Relaxed point defects in Co (Fm-3m)

Each is one defect in a periodic cell, named by the atoms that it adds and removes. Nearby atoms may have rearranged, and its site needn't be the most stable one. Unless it was free, the lattice is the bulk crystal's, which may come from another functional.

One Co vacancy (Co63, net moment 114 μB), relaxed in r2SCAN:
63
Lattice="7.0265 0 -7.0265 -7.0265 -7.0265 0 0 7.0265 -7.0265" pbc="T T T"
Co 0 0 -10.557
Co -1.756 -1.756 -10.539
Co 1.756 -1.756 -10.539
Co -1.756 1.756 -10.539
Co 1.756 1.756 -10.539
Co 3.513 3.513 -10.54
Co -1.756 -3.513 -8.783
Co 1.756 -3.513 -8.783
Co -3.513 -1.756 -8.783
Co 0 -1.755 -8.782
Co 3.513 -1.756 -8.783
Co -1.755 0 -8.782
Co 1.755 0 -8.782
Co -3.513 1.756 -8.783
Co 0 1.755 -8.782
Co 3.513 1.756 -8.783
Co -1.756 3.513 -8.783
Co 1.756 3.513 -8.783
Co 0 -3.531 -7.026
Co -1.755 -1.755 -7.026
Co 1.755 -1.755 -7.026
Co -3.531 0 -7.026
Co 0 0 -7.026
Co 3.531 0 -7.026
Co 5.285 1.742 -7.026
Co -1.755 1.755 -7.026
Co 1.755 1.755 -7.026
Co 0 3.531 -7.026
Co 3.513 3.513 -7.026
Co 1.742 5.285 -7.026
Co 0 -5.285 -5.285
Co -1.756 -3.513 -5.27
Co 1.756 -3.513 -5.27
Co -3.513 -1.756 -5.27
Co 0 -1.755 -5.271
Co 3.513 -1.756 -5.27
Co -5.285 0 -5.285
Co -1.755 0 -5.271
Co 1.755 0 -5.271
Co 5.285 0 -5.285
Co -3.513 1.756 -5.27
Co 0 1.755 -5.271
Co 3.513 1.756 -5.27
Co -1.756 3.513 -5.27
Co 1.756 3.513 -5.27
Co 0 5.285 -5.285
Co -3.513 -3.513 -3.513
Co 0 -3.513 -3.513
Co -1.756 -1.756 -3.514
Co 1.756 -1.756 -3.514
Co -3.513 0 -3.513
Co 0 0 -3.496
Co 3.513 0 -3.513
Co -1.756 1.756 -3.514
Co 1.756 1.756 -3.514
Co 0 3.513 -3.513
Co 0 -1.742 -1.742
Co -1.742 0 -1.742
Co 1.742 0 -1.742
Co 0 1.742 -1.742
Co -5.285 -5.285 0
Co -3.513 -3.513 0
Co -1.742 -1.742 0
